Relaxed crystal structures

CsNiO2 (Cmcm), relaxed in r2SCAN+rVV10:
{"group": "Cmcm", "cell": {"a": 5.224, "b": 12.112, "c": 5.358}, "sites": [["Cs", "4c", 0, 0.3169, 0.25], ["Ni", "4c", 0, 0.0017, 0.25], ["O", "8f", 0, 0.099, -0.0031]]}

Cs2BeSiO4 (Cm), relaxed in r2SCAN+rVV10:
{"group": "Im", "cell": {"a": 10.426, "b": 6.114, "c": 4.449, "beta": 93.31}, "sites": [["Cs", "2a", 0.3236, 0, 0.07], ["Cs", "2a", 0.6751, 0, 0.9943], ["Si", "2a", -0.003, 0, 0.2872], ["Be", "2a", -0.0016, 0, 0.7892], ["O", "4b", -0.0028, 0.1993, 0.0424], ["O", "2a", 0.1144, 0, 0.5485], ["O", "2a", 0.881, 0, 0.5203]]}

CsCoO2 (Cmcm), relaxed in r2SCAN+rVV10:
{"group": "Cmcm", "cell": {"a": 5.152, "b": 12.332, "c": 5.408}, "sites": [["Cs", "4c", 0, 0.3118, 0.25], ["Co", "4c", 0, 0.0019, 0.25], ["O", "8f", 0, 0.098, -0.0034]]}

CsCoO2 (Cmcm), relaxed in r2SCAN:
{"group": "Cmcm", "cell": {"a": 5.297, "b": 12.319, "c": 5.421}, "sites": [["Cs", "4c", 0, 0.3135, 0.25], ["Co", "4c", 0, 0.0017, 0.25], ["O", "8f", 0, 0.0981, -0.0032]]}

CsMnO2 (Cmcm), relaxed in r2SCAN+rVV10:
{"group": "Cmcm", "cell": {"a": 4.821, "b": 12.941, "c": 5.551}, "sites": [["Cs", "4c", 0, 0.299, 0.25], ["Mn", "4c", 0, 0.0026, 0.25], ["O", "8f", 0, 0.0972, -0.0034]]}

CsRhO2 (C2/m), relaxed in r2SCAN+rVV10:
{"group": "C2/m", "cell": {"a": 12.373, "b": 5.392, "c": 5.45, "beta": 90.65}, "sites": [["Cs", "4i", 0.1788, 0, 0.2753], ["Rh", "4i", 0.4974, 0, 0.2229], ["O", "4i", 0.379, 0, 0.9899], ["O", "4i", 0.4007, 0, 0.4995]]}
